Relaxed surfaces of Fe2CoAl8 (C2/m)

Miller indices refer to the conventional cell with roughly a = 16.3 Å, b = 4.1 Å, c = 5.0 Å, beta = 107.1°. A slab's termination, or an adsorbate's site, needn't be the most stable one. Unless it was free, the lattice is the bulk crystal's, which may come from another functional.

A (010) slab (96 Al, 12 Co and 24 Fe atoms), relaxed in r2SCAN:
132
Lattice="9.8698 0 0 0.2784 15.6462 0 0 0 24.3752" pbc="T T F"
Al 4.418 2.384 6.922
Al 9.353 2.384 6.922
Al 2.17 4.099 6.928
Al 7.105 4.099 6.928
Al 3.06 11.42 6.911
Al 7.995 11.42 6.911
Al 0.738 13.206 6.939
Al 5.673 13.206 6.939
Fe 4.65 4.865 7.093
Fe 9.585 4.865 7.093
Al 3.819 7.201 7.131
Al 8.754 7.201 7.131
Al 1.355 8.36 7.136
Al 6.29 8.36 7.136
Fe 0.599 10.727 7.081
Fe 5.534 10.727 7.081
Co 5.187 15.612 7.098
Co 10.122 15.612 7.098
Al 1.969 1.286 7.46
Al 6.904 1.286 7.46
Al 3.234 14.296 7.496
Al 8.169 14.296 7.496
Fe 2.123 12.576 9.027
Fe 7.058 12.576 9.027
Fe 3.062 2.993 9.12
Fe 7.997 2.993 9.12
Al 0.589 3.608 9.088
Al 5.524 3.608 9.088
Al 3.192 5.412 9.087
Al 8.127 5.412 9.087
Co 2.591 7.78 9.117
Co 7.526 7.78 9.117
Al 2.013 10.138 9.099
Al 6.948 10.138 9.099
Al 4.61 11.897 9.074
Al 9.545 11.897 9.074
Al 3.885 0.72 9.162
Al 8.82 0.72 9.162
Al 1.281 14.869 9.15
Al 6.216 14.869 9.15
Al 0.669 6.403 9.267
Al 5.604 6.403 9.267
Al 4.536 9.13 9.291
Al 9.471 9.13 9.291
Fe 4.524 4.769 11.136
Fe 9.459 4.769 11.136
Al 1.919 1.316 11.219
Al 6.854 1.316 11.219
Al 4.312 2.35 11.186
Al 9.247 2.35 11.186
Al 2.084 4.067 11.157
Al 7.019 4.067 11.157
Al 3.665 7.063 11.158
Al 8.6 7.063 11.158
Al 1.525 8.497 11.163
Al 6.46 8.497 11.163
Fe 0.673 10.799 11.163
Fe 5.608 10.799 11.163
Al 3.093 11.518 11.154
Al 8.027 11.518 11.154
Al 0.84 13.212 11.162
Al 5.775 13.212 11.162
Al 3.233 14.28 11.197
Al 8.168 14.28 11.197
Co 5.196 15.599 11.19
Co 10.131 15.599 11.19
Al 3.835 0.674 13.218
Al 8.77 0.674 13.218
Fe 2.976 2.968 13.24
Fe 7.911 2.968 13.24
Al 0.481 3.67 13.218
Al 5.416 3.67 13.218
Al 3.188 5.387 13.19
Al 8.123 5.387 13.19
Al 0.646 6.421 13.157
Al 5.581 6.421 13.157
Co 2.583 7.784 13.185
Co 7.518 7.784 13.185
Al 4.545 9.104 13.179
Al 9.48 9.104 13.179
Al 2.003 10.171 13.213
Al 6.938 10.171 13.213
Al 4.686 11.865 13.222
Al 9.621 11.865 13.222
Fe 2.171 12.584 13.213
Fe 7.106 12.584 13.213
Al 1.318 14.886 13.212
Al 6.253 14.886 13.212
Al 1.896 1.334 15.108
Al 6.831 1.334 15.108
Al 3.243 14.253 15.084
Al 8.178 14.253 15.084
Al 3.615 7.017 15.213
Al 8.55 7.017 15.213
Al 1.562 8.514 15.225
Al 6.497 8.514 15.225
Al 4.308 2.325 15.288
Al 9.243 2.325 15.288
Al 1.976 4.129 15.287
Al 6.911 4.129 15.287
Fe 4.438 4.744 15.255
Fe 9.372 4.744 15.255
Fe 0.72 10.807 15.348
Fe 5.655 10.807 15.348
Al 3.168 11.486 15.301
Al 8.103 11.486 15.301
Al 0.83 13.246 15.277
Al 5.765 13.246 15.277
Co 5.187 15.603 15.259
Co 10.122 15.603 15.259
Al 0.596 6.451 16.915
Al 5.531 6.451 16.915
Al 4.544 9.088 16.879
Al 9.479 9.088 16.879
Al 3.681 0.536 17.245
Al 8.616 0.536 17.245
Al 1.488 15.024 17.239
Al 6.423 15.024 17.239
Fe 2.85 2.872 17.282
Fe 7.785 2.872 17.282
Co 2.592 7.771 17.277
Co 7.527 7.771 17.277
Fe 2.244 12.656 17.294
Fe 7.179 12.656 17.294
Al 0.395 3.638 17.447
Al 5.33 3.638 17.447
Al 2.105 10.178 17.436
Al 7.04 10.178 17.436
Al 3.082 5.353 17.453
Al 8.017 5.353 17.453
Al 4.718 11.963 17.464
Al 9.653 11.963 17.464

A (11-1) slab (32 Al, 4 Co and 8 Fe atoms), relaxed in r2SCAN:
44
Lattice="6.4104 0 0 -3.0556 7.8229 0 0 0 26.104" pbc="T T F"
Al 4.124 4.145 7.211
Al 4.431 1.386 7.55
Al 0.551 0.55 7.561
Al 0.12 5.561 7.732
Fe -0.205 3.028 8.025
Co 2.652 0.013 8.359
Al 2.157 2.398 8.563
Fe 2.279 4.774 8.698
Al 1.751 7.082 9.195
Al -1.891 6.356 9.482
Al 4.267 3.636 9.706
Al 0.39 4.153 10.183
Al 0.381 1.36 10.303
Al 3.115 0.72 10.548
Al 2.606 5.432 11.073
Fe 2.398 2.964 11.173
Co 2.148 7.808 11.503
Fe -1.512 4.785 11.818
Al 4.758 2.334 11.916
Al -2.115 7.108 12.323
Al 0.514 3.684 12.758
Al 0.682 6.438 12.761
Al 2.845 1.31 13.345
Al 3.014 4.064 13.348
Al 5.643 0.64 13.784
Al -1.23 5.414 14.191
Fe 5.04 2.963 14.289
Co -1.675 7.764 14.603
Fe 1.13 4.784 14.934
Al 0.922 2.316 15.034
Al 0.414 7.028 15.558
Al 3.147 6.389 15.805
Al 3.139 3.596 15.924
Al -0.738 4.112 16.402
Al 5.42 1.393 16.625
Al 1.778 0.666 16.911
Fe 1.25 2.974 17.409
Al 1.372 5.35 17.544
Co 0.877 7.735 17.747
Fe 3.734 4.72 18.082
Al 3.41 2.187 18.374
Al 2.978 7.198 18.547
Al -0.903 6.362 18.556
Al -0.595 3.604 18.896
